Relaxed structures from a DFT study of Ti on an inner site of S in free-standing monolayer TiS3

They can include metastable forms and reference structures, such as a clean host or a free molecule. Learned potentials proposed many of the starting structures, and made any amorphous part.

A slab (S143Ti49, charge +2), relaxed in HSE06:
192
Lattice="20.373 0 0 0 20.0266 0 0 0 22" pbc="T T F"
S 3.53 1.476 8.033
S 3.53 3.513 8.034
S 6.905 1.48 8.096
S 10.258 1.482 8.15
S 6.905 3.508 8.096
S 10.258 3.506 8.15
S 6.756 6.504 8.149
S 10.18 6.496 8.148
S 3.415 8.519 8.131
S 20.336 8.527 8.131
S 3.416 16.496 8.129
S 20.336 16.488 8.13
S 6.756 18.511 8.148
S 10.18 18.519 8.148
S 13.637 1.482 8.179
S 17.012 1.482 8.212
S 20.341 1.475 8.152
S 13.637 3.506 8.178
S 17.012 3.507 8.214
S 20.34 3.509 8.151
S 13.588 6.494 8.16
S 16.999 6.504 8.171
S 6.803 8.526 8.164
S 10.194 8.52 8.16
S 13.583 8.517 8.167
S 16.959 8.527 8.177
S 3.39 11.497 8.173
S 6.781 11.496 8.168
S 10.18 11.496 8.163
S 13.578 11.496 8.164
S 16.974 11.496 8.17
S 20.368 11.497 8.175
S 3.39 13.518 8.173
S 6.781 13.518 8.169
S 10.18 13.519 8.163
S 13.578 13.519 8.164
S 16.974 13.518 8.169
S 20.368 13.518 8.174
S 6.804 16.488 8.164
S 10.195 16.496 8.16
S 13.583 16.498 8.166
S 16.959 16.488 8.177
S 13.588 18.522 8.16
S 16.999 18.511 8.169
S 0.039 6.508 8.269
S 3.319 6.5 8.251
S 0.038 18.507 8.267
S 3.319 18.516 8.25
Ti 1.774 2.493 9.421
Ti 5.214 2.494 9.522
Ti 8.563 2.494 9.625
Ti 11.927 2.494 9.649
Ti 5.102 7.519 9.647
Ti 8.497 7.505 9.636
Ti 11.885 7.504 9.643
Ti 8.487 12.507 9.648
Ti 11.879 12.508 9.646
Ti 5.102 17.496 9.646
Ti 8.497 17.51 9.635
Ti 11.885 17.511 9.643
Ti 15.297 2.494 9.682
Ti 18.676 2.492 9.681
Ti 15.269 7.507 9.654
Ti 18.654 7.539 9.663
Ti 1.69 7.664 9.675
Ti 1.694 12.508 9.652
Ti 5.094 12.508 9.657
Ti 15.269 12.508 9.65
Ti 18.663 12.508 9.657
Ti 1.69 17.351 9.674
Ti 15.269 17.508 9.654
Ti 18.654 17.477 9.661
S 5.105 5.004 10.511
S 8.507 5 10.519
S 11.901 4.998 10.537
S 8.484 10.002 10.545
S 11.881 10.003 10.545
S 8.485 15.013 10.545
S 11.881 15.012 10.545
S 5.106 20.011 10.51
S 8.507 20.015 10.519
S 11.9 20.017 10.537
S 18.679 0.019 10.57
S 15.292 4.997 10.557
S 18.68 4.969 10.573
S 1.693 10.037 10.558
S 5.084 10 10.556
S 15.274 10.006 10.552
S 18.67 10.014 10.56
S 1.693 14.978 10.557
S 5.085 15.015 10.556
S 15.274 15.01 10.551
S 18.67 15.002 10.559
S 15.291 20.019 10.557
S 1.622 0.381 10.718
S 1.619 4.606 10.72
S 3.668 2.495 11.436
S 6.836 2.494 11.363
S 10.221 2.494 11.404
S 13.609 2.494 11.432
S 3.37 7.473 11.403
S 6.793 7.493 11.4
S 10.186 7.499 11.401
S 13.578 7.501 11.411
S 16.971 7.504 11.42
S 20.369 7.531 11.422
S 3.393 12.508 11.419
S 6.789 12.507 11.412
S 10.182 12.507 11.408
S 13.574 12.508 11.41
S 16.969 12.508 11.415
S 20.366 12.508 11.421
S 3.371 17.542 11.401
S 6.793 17.522 11.399
S 10.186 17.516 11.401
S 13.579 17.514 11.411
S 16.972 17.512 11.419
S 20.37 17.486 11.42
S 17.034 2.494 11.458
Ti 1.489 2.493 12.046
Ti 3.482 0.012 12.299
Ti 3.483 4.975 12.3
Ti 6.837 4.998 12.28
Ti 10.205 4.998 12.293
Ti 13.573 5.001 12.313
Ti 16.935 5.026 12.334
Ti 20.242 5.136 12.323
Ti 3.396 10.015 12.324
Ti 6.795 10.007 12.308
Ti 10.185 10.006 12.305
Ti 13.573 10.009 12.31
Ti 16.962 10.016 12.316
Ti 20.361 10.028 12.332
Ti 3.397 15.001 12.323
Ti 6.795 15.008 12.308
Ti 10.185 15.009 12.305
Ti 13.573 15.006 12.31
Ti 16.963 15 12.316
Ti 20.361 14.989 12.331
Ti 20.244 19.885 12.32
Ti 6.837 20.017 12.28
Ti 10.205 20.017 12.293
Ti 13.574 20.014 12.313
Ti 16.936 19.99 12.334
S 1.748 5.965 13.715
S 1.747 19.049 13.713
S 5.114 0.984 13.804
S 8.495 1.004 13.775
S 11.886 0.998 13.796
S 15.284 0.986 13.815
S 18.682 0.98 13.759
S 5.115 4.004 13.805
S 8.495 3.984 13.775
S 11.886 3.99 13.796
S 15.284 4.002 13.815
S 18.681 4.013 13.763
S 5.151 6.026 13.77
S 8.509 6.008 13.77
S 11.876 6.014 13.784
S 15.236 6.026 13.806
S 1.69 8.994 13.797
S 5.088 8.996 13.798
S 8.484 8.993 13.791
S 11.879 8.995 13.794
S 15.275 9.001 13.798
S 18.67 9.003 13.795
S 1.699 11.019 13.812
S 5.095 11.018 13.796
S 8.487 11.015 13.791
S 11.876 11.018 13.792
S 15.267 11.023 13.797
S 18.662 11.026 13.811
S 1.698 13.997 13.81
S 5.095 13.997 13.795
S 8.487 14 13.791
S 11.876 13.997 13.791
S 15.268 13.993 13.797
S 18.662 13.992 13.811
S 1.691 16.023 13.796
S 5.088 16.019 13.797
S 8.484 16.023 13.79
S 11.879 16.02 13.794
S 15.275 16.016 13.798
S 18.671 16.015 13.794
S 5.151 18.988 13.77
S 8.509 19.007 13.77
S 11.876 19.001 13.784
S 15.237 18.988 13.805
S 18.594 6.045 13.884
S 18.596 18.974 13.883
S 1.649 1.07 13.966
S 1.648 3.917 13.967

A slab (S143Ti49, charge +2, net moment 2 μB), relaxed in HSE06:
192
Lattice="20.373 0 0 0 20.0266 0 0 0 22" pbc="T T F"
S 3.553 1.475 8.003
S 3.553 3.513 8.003
S 6.889 1.481 8.096
S 10.236 1.482 8.132
S 16.952 1.48 8.148
S 20.319 1.475 8.127
S 6.889 3.507 8.096
S 10.236 3.507 8.132
S 16.952 3.509 8.148
S 20.319 3.514 8.126
S 6.757 6.505 8.126
S 10.18 6.497 8.127
S 13.59 6.493 8.138
S 3.419 8.516 8.105
S 6.803 8.527 8.145
S 10.193 8.52 8.139
S 13.583 8.517 8.147
S 20.332 8.523 8.104
S 3.394 11.497 8.148
S 6.785 11.496 8.146
S 10.183 11.496 8.142
S 13.58 11.497 8.143
S 16.974 11.497 8.146
S 20.369 11.497 8.15
S 3.394 13.518 8.148
S 6.785 13.518 8.146
S 10.183 13.519 8.142
S 13.58 13.519 8.143
S 16.974 13.519 8.146
S 20.369 13.519 8.149
S 3.42 16.499 8.105
S 6.805 16.487 8.145
S 10.195 16.495 8.139
S 13.585 16.499 8.148
S 20.333 16.492 8.105
S 6.759 18.509 8.125
S 10.183 18.518 8.127
S 13.592 18.523 8.139
S 13.604 1.482 8.152
S 13.604 3.507 8.152
S 3.318 6.497 8.234
S 17.005 6.495 8.157
S 16.96 8.518 8.157
S 16.962 16.498 8.157
S 3.32 18.517 8.234
S 17.007 18.521 8.158
S 0.043 6.505 8.254
S 0.045 18.51 8.253
Ti 1.795 2.494 9.368
Ti 5.201 2.494 9.529
Ti 8.55 2.494 9.614
Ti 11.902 2.494 9.63
Ti 18.592 2.495 9.586
Ti 5.102 7.518 9.627
Ti 8.496 7.506 9.616
Ti 11.884 7.505 9.622
Ti 15.27 7.503 9.634
Ti 18.658 7.531 9.646
Ti 1.696 12.508 9.625
Ti 5.096 12.507 9.633
Ti 8.49 12.507 9.626
Ti 11.881 12.508 9.626
Ti 15.272 12.508 9.63
Ti 18.663 12.508 9.632
Ti 5.104 17.497 9.626
Ti 8.498 17.509 9.615
Ti 11.886 17.511 9.622
Ti 15.272 17.514 9.635
Ti 18.66 17.486 9.646
Ti 15.255 2.495 9.652
Ti 1.689 7.672 9.652
Ti 1.691 17.344 9.652
S 15.278 0 10.533
S 5.102 4.999 10.493
S 8.501 5 10.502
S 11.887 4.997 10.516
S 15.276 4.99 10.532
S 1.697 10.042 10.53
S 5.087 9.999 10.533
S 8.486 10.002 10.524
S 11.882 10.003 10.524
S 15.276 10.002 10.529
S 18.669 10.012 10.533
S 1.698 14.973 10.53
S 5.088 15.016 10.533
S 8.487 15.013 10.524
S 11.883 15.013 10.524
S 15.277 15.014 10.53
S 18.669 15.004 10.534
S 5.105 20.015 10.492
S 8.503 20.015 10.501
S 11.889 20.018 10.516
S 18.683 0.047 10.566
S 18.681 4.943 10.566
S 1.599 0.395 10.709
S 1.597 4.592 10.71
S 3.587 2.494 11.428
S 6.824 2.494 11.356
S 10.212 2.494 11.39
S 13.597 2.495 11.41
S 17.028 2.495 11.413
S 0.004 7.539 11.398
S 3.37 7.469 11.38
S 6.793 7.494 11.38
S 10.185 7.5 11.381
S 13.577 7.5 11.389
S 16.974 7.494 11.4
S 3.395 12.508 11.395
S 6.791 12.508 11.39
S 10.184 12.508 11.387
S 13.577 12.508 11.389
S 16.971 12.508 11.394
S 20.367 12.508 11.394
S 0.005 17.477 11.399
S 3.372 17.545 11.38
S 6.794 17.521 11.38
S 10.187 17.515 11.381
S 13.579 17.517 11.39
S 16.976 17.523 11.4
Ti 1.348 2.494 12.045
Ti 3.486 0.035 12.276
Ti 3.483 4.954 12.277
Ti 6.836 4.998 12.262
Ti 10.2 5 12.276
Ti 13.566 4.999 12.29
Ti 16.935 5.01 12.308
Ti 3.398 10.016 12.299
Ti 6.796 10.007 12.287
Ti 10.187 10.007 12.285
Ti 13.575 10.007 12.288
Ti 16.965 10.012 12.292
Ti 20.362 10.026 12.301
Ti 3.399 14.999 12.299
Ti 6.797 15.008 12.287
Ti 10.188 15.009 12.285
Ti 13.576 15.009 12.289
Ti 16.966 15.004 12.293
Ti 20.363 14.989 12.302
Ti 6.839 20.017 12.261
Ti 10.202 20.015 12.275
Ti 13.568 20.017 12.291
Ti 16.939 20.008 12.31
Ti 20.284 5.165 12.38
Ti 20.288 19.851 12.379
S 18.666 1.011 13.745
S 18.658 3.983 13.75
S 1.794 5.978 13.723
S 5.146 6.019 13.743
S 1.796 19.034 13.72
S 5.151 18.997 13.741
S 5.121 0.992 13.783
S 8.494 1.002 13.759
S 11.88 0.998 13.777
S 15.275 0.994 13.791
S 5.116 3.997 13.785
S 8.493 3.985 13.758
S 11.88 3.992 13.777
S 15.273 3.996 13.79
S 8.502 6.01 13.754
S 11.868 6.015 13.764
S 15.224 6.019 13.774
S 1.69 8.997 13.769
S 5.088 8.996 13.774
S 8.486 8.993 13.77
S 11.881 8.996 13.773
S 15.28 8.998 13.777
S 18.676 8.994 13.761
S 1.699 11.02 13.786
S 5.096 11.018 13.773
S 8.488 11.016 13.77
S 11.878 11.018 13.769
S 15.269 11.02 13.774
S 18.664 11.017 13.79
S 1.7 13.993 13.784
S 5.097 13.997 13.774
S 8.489 13.999 13.769
S 11.879 13.998 13.77
S 15.27 13.995 13.773
S 18.665 14.001 13.792
S 1.691 16.016 13.771
S 5.088 16.02 13.774
S 8.486 16.022 13.77
S 11.882 16.02 13.773
S 15.28 16.018 13.778
S 18.676 16.023 13.76
S 8.506 19.005 13.753
S 11.871 19 13.764
S 15.228 18.997 13.774
S 18.561 6.016 13.897
S 18.567 19.006 13.9
S 1.665 1.041 13.994
S 1.65 3.944 13.997

A slab (S143Ti49, charge +2, net moment 4 μB), relaxed in HSE06:
192
Lattice="20.373 0 0 0 20.0266 0 0 0 22" pbc="T T F"
S 16.834 1.477 7.992
S 16.829 3.516 7.993
S 0.027 1.478 8.123
S 6.755 1.484 8.137
S 10.136 1.484 8.111
S 13.496 1.485 8.083
S 0.026 3.512 8.12
S 6.753 3.508 8.139
S 10.133 3.509 8.112
S 13.493 3.511 8.086
S 6.776 6.492 8.13
S 10.188 6.499 8.113
S 13.614 6.505 8.118
S 0.037 8.523 8.101
S 6.782 8.515 8.138
S 10.175 8.522 8.128
S 13.568 8.526 8.135
S 16.953 8.517 8.102
S 0.005 11.497 8.141
S 3.399 11.497 8.137
S 6.792 11.495 8.134
S 10.19 11.495 8.13
S 13.588 11.494 8.136
S 16.98 11.497 8.138
S 0.003 13.519 8.141
S 3.398 13.52 8.138
S 6.792 13.517 8.132
S 10.189 13.518 8.13
S 13.587 13.516 8.133
S 16.978 13.519 8.139
S 0.048 16.495 8.102
S 6.788 16.497 8.134
S 10.181 16.491 8.12
S 13.573 16.481 8.129
S 16.962 16.497 8.094
S 6.782 18.52 8.124
S 10.192 18.514 8.108
S 13.616 18.503 8.103
S 3.395 1.48 8.151
S 3.393 3.508 8.152
S 3.363 6.493 8.156
S 17.052 6.499 8.228
S 3.405 8.515 8.152
S 3.411 16.502 8.151
S 3.367 18.525 8.158
S 17.058 18.516 8.224
S 20.33 6.505 8.254
S 20.334 18.514 8.258
Ti 18.558 2.497 9.376
Ti 15.177 2.496 9.528
Ti 1.762 2.492 9.599
Ti 5.106 2.495 9.644
Ti 8.465 2.495 9.609
Ti 11.821 2.496 9.594
Ti 1.712 7.531 9.646
Ti 5.097 7.501 9.629
Ti 8.483 7.505 9.61
Ti 11.872 7.507 9.603
Ti 15.268 7.518 9.62
Ti 18.682 7.671 9.648
Ti 1.71 12.509 9.624
Ti 5.101 12.507 9.62
Ti 8.491 12.506 9.615
Ti 11.882 12.506 9.614
Ti 15.276 12.507 9.623
Ti 18.677 12.508 9.616
Ti 18.688 17.341 9.647
Ti 1.717 17.489 9.649
Ti 5.103 17.514 9.625
Ti 8.489 17.508 9.604
Ti 11.875 17.505 9.596
Ti 15.27 17.492 9.609
S 5.104 0.001 10.521
S 5.088 4.986 10.527
S 8.48 4.997 10.499
S 11.867 5.001 10.484
S 15.272 4.997 10.488
S 1.704 10.014 10.526
S 5.094 10.001 10.522
S 8.488 10.002 10.514
S 11.884 10.002 10.513
S 15.284 10 10.524
S 18.673 10.044 10.522
S 1.706 15.002 10.527
S 5.098 15.012 10.52
S 8.491 15.011 10.511
S 11.887 15.012 10.51
S 15.287 15.017 10.521
S 18.676 14.972 10.52
S 8.49 20.018 10.494
S 11.872 20.016 10.477
S 15.259 20.018 10.464
S 1.693 0.047 10.584
S 1.681 4.938 10.579
S 18.797 0.39 10.717
S 18.776 4.624 10.707
S 13.54 2.496 11.34
S 3.339 2.493 11.414
S 6.775 2.494 11.394
S 10.157 2.495 11.368
S 16.788 2.495 11.427
S 3.395 7.491 11.398
S 6.792 7.497 11.38
S 10.183 7.5 11.368
S 13.574 7.494 11.369
S 16.995 7.47 11.376
S 20.367 7.552 11.397
S 0.006 12.509 11.385
S 3.403 12.507 11.386
S 6.796 12.507 11.379
S 10.189 12.507 11.375
S 13.581 12.508 11.378
S 16.977 12.509 11.385
S -0.002 17.469 11.403
S 3.406 17.52 11.397
S 6.802 17.515 11.375
S 10.19 17.515 11.362
S 13.58 17.523 11.361
S 17.002 17.551 11.366
Ti 19.073 2.507 11.984
Ti 13.527 0.003 12.24
Ti 16.862 0.053 12.235
Ti 13.525 5.003 12.248
Ti 3.429 4.999 12.312
Ti 6.801 4.994 12.277
Ti 10.165 5 12.258
Ti 16.875 4.958 12.29
Ti 0.01 10.03 12.293
Ti 3.406 10.011 12.286
Ti 6.795 10.006 12.279
Ti 10.183 10.006 12.274
Ti 13.574 10.009 12.277
Ti 16.972 10.02 12.29
Ti 0.013 14.99 12.294
Ti 3.41 15.002 12.285
Ti 6.799 15.008 12.277
Ti 10.187 15.01 12.271
Ti 13.577 15.011 12.273
Ti 16.977 15.001 12.289
Ti 3.455 19.996 12.308
Ti 6.816 20.015 12.273
Ti 10.174 20.02 12.253
Ti 0.086 5.201 12.418
Ti 0.116 19.817 12.443
S 11.896 1.006 13.746
S 11.864 3.987 13.74
S 8.503 6.012 13.749
S 11.862 6.011 13.74
S 15.212 6.019 13.745
S 18.57 5.991 13.739
S 8.509 19.001 13.745
S 11.857 19.008 13.727
S 15.187 18.999 13.705
S 18.496 19.07 13.718
S 1.802 0.995 13.77
S 5.141 0.991 13.775
S 8.514 0.998 13.759
S 15.296 0.991 13.781
S 1.69 3.98 13.768
S 5.093 3.991 13.788
S 8.486 3.989 13.762
S 15.217 3.996 13.769
S 5.157 6.013 13.764
S 1.692 8.995 13.753
S 5.091 8.997 13.77
S 8.49 8.994 13.763
S 11.885 8.994 13.759
S 15.282 8.996 13.762
S 18.679 9.004 13.761
S 1.71 11.018 13.784
S 5.104 11.019 13.765
S 8.493 11.017 13.759
S 11.882 11.017 13.759
S 15.274 11.019 13.767
S 18.672 11.027 13.777
S 1.708 13.999 13.785
S 5.107 13.994 13.765
S 8.497 13.998 13.757
S 11.885 14.001 13.756
S 15.273 13.998 13.758
S 18.669 13.999 13.779
S 1.701 16.022 13.75
S 5.097 16.017 13.767
S 8.495 16.021 13.76
S 11.89 16.024 13.757
S 15.29 16.021 13.766
S 18.688 16.022 13.758
S 5.165 18.994 13.769
S 1.84 6.013 13.918
S 1.839 18.988 13.945
S 18.902 1.03 14.008
S 18.633 3.961 13.994

A slab (S143Ti49, charge +2), relaxed in HSE06:
192
Lattice="20.373 0 0 0 20.0266 0 0 0 22" pbc="T T F"
S 3.544 1.477 8.009
S 3.548 3.516 8.016
S 6.893 1.481 8.089
S 10.239 1.482 8.131
S 20.32 1.476 8.148
S 6.894 3.508 8.089
S 10.24 3.507 8.131
S 20.325 3.516 8.147
S 6.756 6.506 8.126
S 10.18 6.498 8.126
S 13.589 6.493 8.14
S 3.418 8.519 8.106
S 6.803 8.528 8.143
S 10.193 8.521 8.138
S 13.583 8.516 8.147
S 20.329 8.521 8.105
S 3.393 11.497 8.146
S 6.783 11.497 8.145
S 10.181 11.496 8.141
S 13.578 11.496 8.142
S 16.972 11.495 8.145
S 20.367 11.495 8.148
S 3.392 13.519 8.147
S 6.783 13.519 8.144
S 10.182 13.519 8.141
S 13.578 13.518 8.142
S 16.972 13.517 8.144
S 20.367 13.517 8.147
S 3.419 16.498 8.103
S 6.803 16.488 8.143
S 10.193 16.494 8.138
S 13.582 16.499 8.146
S 20.33 16.491 8.102
S 6.757 18.51 8.125
S 10.18 18.517 8.126
S 13.588 18.522 8.138
S 13.608 1.482 8.155
S 16.957 1.482 8.159
S 13.609 3.507 8.154
S 16.959 3.51 8.158
S 3.316 6.5 8.233
S 17.003 6.494 8.159
S 16.959 8.517 8.16
S 16.958 16.495 8.156
S 0.042 18.51 8.249
S 3.318 18.516 8.231
S 17.001 18.518 8.153
S 0.042 6.502 8.258
Ti 1.794 2.496 9.383
Ti 5.212 2.494 9.521
Ti 8.554 2.494 9.611
Ti 11.905 2.494 9.63
Ti 18.591 2.498 9.605
Ti 5.101 7.52 9.625
Ti 8.496 7.507 9.614
Ti 11.884 7.505 9.621
Ti 15.27 7.502 9.637
Ti 18.656 7.528 9.65
Ti 1.694 12.507 9.623
Ti 5.094 12.508 9.632
Ti 8.489 12.508 9.625
Ti 11.88 12.507 9.625
Ti 15.27 12.507 9.628
Ti 18.661 12.507 9.631
Ti 1.688 17.341 9.649
Ti 5.102 17.496 9.624
Ti 8.496 17.509 9.614
Ti 11.883 17.51 9.621
Ti 15.269 17.512 9.634
Ti 18.655 17.484 9.643
Ti 15.257 2.495 9.658
Ti 1.687 7.674 9.654
S 15.276 -0.002 10.534
S 5.103 5.001 10.493
S 8.501 5 10.499
S 11.886 4.997 10.515
S 15.273 4.989 10.537
S 1.696 10.044 10.529
S 5.085 10 10.532
S 8.485 10.003 10.523
S 11.881 10.003 10.524
S 15.274 10.002 10.53
S 18.667 10.012 10.533
S 1.696 14.973 10.527
S 5.085 15.016 10.532
S 8.485 15.013 10.523
S 11.881 15.012 10.523
S 15.274 15.013 10.528
S 18.667 15.004 10.531
S 5.101 20.014 10.492
S 8.501 20.015 10.499
S 11.888 20.017 10.515
S 18.673 0.044 10.56
S 18.672 4.942 10.572
S 1.606 0.404 10.712
S 1.604 4.588 10.718
S 3.626 2.496 11.433
S 6.826 2.494 11.353
S 10.211 2.493 11.389
S 13.595 2.493 11.413
S 17.024 2.493 11.424
S 0.004 7.539 11.399
S 3.371 7.471 11.381
S 6.793 7.495 11.378
S 10.184 7.5 11.38
S 13.575 7.5 11.39
S 16.972 7.494 11.403
S 3.393 12.508 11.393
S 6.789 12.508 11.388
S 10.182 12.508 11.386
S 13.576 12.508 11.388
S 16.969 12.508 11.392
S 20.365 12.508 11.392
S 0.003 17.481 11.393
S 3.369 17.545 11.378
S 6.792 17.521 11.378
S 10.185 17.515 11.38
S 13.576 17.515 11.389
S 16.973 17.521 11.398
Ti 1.424 2.494 12.057
Ti 3.485 0.022 12.282
Ti 3.484 4.966 12.284
Ti 6.838 5 12.261
Ti 10.199 5 12.274
Ti 13.563 4.999 12.292
Ti 16.931 5.01 12.32
Ti 3.396 10.017 12.299
Ti 6.795 10.008 12.286
Ti 10.186 10.007 12.284
Ti 13.574 10.007 12.289
Ti 16.964 10.011 12.293
Ti 20.361 10.025 12.3
Ti 3.396 14.999 12.297
Ti 6.795 15.007 12.285
Ti 10.186 15.008 12.284
Ti 13.574 15.008 12.288
Ti 16.964 15.003 12.291
Ti 20.36 14.99 12.299
Ti 6.838 20.014 12.261
Ti 10.201 20.014 12.274
Ti 13.566 20.016 12.291
Ti 16.933 20.005 12.313
Ti 20.27 5.162 12.394
Ti 20.268 19.865 12.361
S 1.801 5.977 13.735
S 5.159 6.027 13.743
S 1.776 19.04 13.719
S 5.149 18.991 13.748
S 5.123 0.986 13.785
S 8.494 1.002 13.756
S 11.879 0.996 13.777
S 15.273 0.992 13.794
S 18.668 1.003 13.752
S 5.116 4.005 13.791
S 8.49 3.986 13.758
S 11.874 3.991 13.777
S 15.264 3.997 13.797
S 18.649 3.986 13.768
S 8.505 6.011 13.752
S 11.864 6.015 13.764
S 15.214 6.02 13.779
S 1.689 8.996 13.767
S 5.086 8.998 13.775
S 8.484 8.994 13.769
S 11.879 8.995 13.772
S 15.279 8.998 13.778
S 18.676 8.994 13.761
S 1.698 11.021 13.784
S 5.095 11.02 13.771
S 8.487 11.017 13.769
S 11.877 11.018 13.769
S 15.268 11.021 13.773
S 18.663 11.017 13.788
S 1.697 13.995 13.783
S 5.094 13.997 13.772
S 8.486 13.999 13.769
S 11.877 13.996 13.769
S 15.269 13.995 13.772
S 18.663 13.999 13.787
S 1.69 16.02 13.766
S 5.087 16.019 13.772
S 8.484 16.021 13.768
S 11.88 16.019 13.772
S 15.279 16.017 13.776
S 18.676 16.021 13.76
S 8.503 19.004 13.753
S 11.867 18.999 13.763
S 15.221 18.995 13.777
S 18.543 6.021 13.909
S 18.559 18.996 13.889
S 1.677 1.056 13.987
S 1.659 3.936 13.991

A slab (S143Ti49, charge +1, net moment 3 μB), relaxed in HSE06:
192
Lattice="20.373 0 0 0 20.0266 0 0 0 22" pbc="T T F"
S 3.548 1.476 8.001
S 3.548 3.513 8.001
S 6.888 1.481 8.089
S 10.237 1.482 8.134
S 20.331 1.476 8.144
S 6.888 3.508 8.089
S 10.237 3.507 8.134
S 20.331 3.513 8.144
S 6.757 6.502 8.136
S 10.181 6.494 8.137
S 13.591 6.489 8.15
S 3.419 8.513 8.112
S 10.194 8.519 8.148
S 20.331 8.518 8.116
S 3.419 16.502 8.112
S 10.194 16.497 8.148
S 20.331 16.497 8.115
S 6.757 18.513 8.136
S 10.18 18.521 8.137
S 13.59 18.526 8.15
S 13.609 1.482 8.158
S 16.963 1.48 8.157
S 13.609 3.507 8.158
S 16.963 3.508 8.157
S 3.32 6.494 8.245
S 17.006 6.49 8.17
S 6.804 8.525 8.152
S 13.585 8.514 8.158
S 16.962 8.513 8.169
S 3.394 11.496 8.158
S 6.785 11.496 8.156
S 10.183 11.496 8.152
S 13.58 11.496 8.154
S 16.974 11.496 8.157
S 20.369 11.496 8.159
S 3.394 13.519 8.158
S 6.785 13.519 8.156
S 10.183 13.52 8.152
S 13.58 13.52 8.154
S 16.974 13.519 8.157
S 20.369 13.519 8.159
S 6.804 16.49 8.152
S 13.584 16.502 8.157
S 16.962 16.502 8.169
S 3.32 18.522 8.245
S 17.006 18.525 8.17
S 0.045 6.499 8.266
S 0.044 18.517 8.266
Ti 1.812 2.495 9.392
Ti 5.206 2.495 9.534
Ti 8.54 2.495 9.616
Ti 11.898 2.494 9.636
Ti 18.597 2.494 9.607
Ti 5.103 7.515 9.637
Ti 8.496 7.503 9.626
Ti 11.884 7.501 9.633
Ti 15.272 7.497 9.648
Ti 1.696 12.508 9.636
Ti 5.096 12.508 9.645
Ti 8.49 12.508 9.638
Ti 11.881 12.508 9.638
Ti 15.272 12.508 9.642
Ti 18.664 12.508 9.644
Ti 5.102 17.5 9.637
Ti 8.495 17.513 9.626
Ti 11.884 17.515 9.633
Ti 15.272 17.518 9.648
Ti 15.258 2.494 9.662
Ti 18.661 7.523 9.661
Ti 1.692 7.667 9.664
Ti 1.691 17.348 9.664
Ti 18.661 17.493 9.661
S 5.109 5.002 10.498
S 8.501 5.004 10.508
S 11.888 5 10.524
S 15.277 4.991 10.544
S 1.698 10.043 10.537
S 5.087 10.002 10.541
S 8.486 10.005 10.533
S 11.883 10.004 10.533
S 15.277 10.003 10.539
S 18.67 10.013 10.543
S 1.698 14.973 10.537
S 5.087 15.014 10.541
S 8.486 15.011 10.532
S 11.883 15.011 10.533
S 15.277 15.012 10.539
S 18.669 15.003 10.543
S 5.108 20.014 10.498
S 8.501 20.012 10.508
S 11.887 20.016 10.524
S 15.276 20.024 10.543
S 18.68 0.042 10.584
S 18.681 4.947 10.584
S 1.603 0.391 10.72
S 1.604 4.599 10.72
S 3.593 2.495 11.425
S 6.829 2.494 11.364
S 10.211 2.494 11.394
S 13.597 2.494 11.416
S 17.026 2.494 11.426
S 0.007 7.542 11.41
S 3.372 7.475 11.389
S 6.793 7.498 11.389
S 10.185 7.503 11.389
S 13.577 7.501 11.399
S 16.975 7.495 11.412
S 3.395 12.508 11.403
S 6.79 12.508 11.399
S 10.184 12.508 11.397
S 13.577 12.508 11.399
S 16.972 12.508 11.404
S 20.368 12.508 11.403
S 0.007 17.474 11.409
S 3.372 17.541 11.389
S 6.793 17.517 11.389
S 10.184 17.513 11.389
S 13.576 17.514 11.399
S 16.974 17.52 11.411
Ti 1.366 2.494 12.051
Ti 3.488 0.032 12.28
Ti 3.488 4.957 12.281
Ti 6.834 4.994 12.27
Ti 10.196 4.995 12.281
Ti 13.566 4.994 12.297
Ti 16.938 5.007 12.321
Ti 3.398 10.014 12.305
Ti 6.796 10.005 12.293
Ti 10.187 10.004 12.291
Ti 13.576 10.004 12.295
Ti 16.967 10.009 12.3
Ti 20.364 10.023 12.308
Ti 3.398 15.002 12.304
Ti 6.795 15.011 12.292
Ti 10.186 15.012 12.291
Ti 13.576 15.011 12.295
Ti 16.966 15.006 12.3
Ti 20.363 14.992 12.307
Ti 6.833 20.022 12.269
Ti 10.196 20.021 12.281
Ti 13.565 20.021 12.297
Ti 16.937 20.008 12.321
Ti 20.293 5.169 12.401
Ti 20.291 19.847 12.401
S 1.813 5.978 13.745
S 1.814 19.039 13.745
S 5.104 0.994 13.796
S 8.486 1.006 13.768
S 11.875 1.001 13.785
S 15.27 0.996 13.802
S 18.654 1.008 13.762
S 5.107 3.995 13.796
S 8.488 3.983 13.769
S 11.876 3.988 13.785
S 15.271 3.993 13.803
S 18.657 3.98 13.761
S 5.163 6.017 13.753
S 8.511 6.008 13.762
S 11.87 6.012 13.771
S 15.222 6.017 13.785
S 1.69 8.995 13.777
S 5.086 8.993 13.781
S 8.484 8.991 13.778
S 11.881 8.993 13.781
S 15.28 8.996 13.786
S 18.677 8.99 13.767
S 1.701 11.02 13.792
S 5.097 11.017 13.781
S 8.488 11.015 13.777
S 11.879 11.017 13.778
S 15.27 11.019 13.782
S 18.666 11.014 13.8
S 1.701 13.996 13.793
S 5.097 13.999 13.78
S 8.488 14.001 13.777
S 11.878 13.999 13.777
S 15.27 13.996 13.782
S 18.665 14.001 13.798
S 1.689 16.022 13.776
S 5.085 16.022 13.781
S 8.484 16.025 13.777
S 11.881 16.023 13.781
S 15.28 16.02 13.786
S 18.677 16.025 13.768
S 5.163 18.998 13.752
S 8.51 19.008 13.762
S 11.869 19.003 13.771
S 15.221 18.998 13.785
S 18.559 6.011 13.922
S 18.559 19.003 13.922
S 1.628 1.05 13.999
S 1.635 3.94 13.999
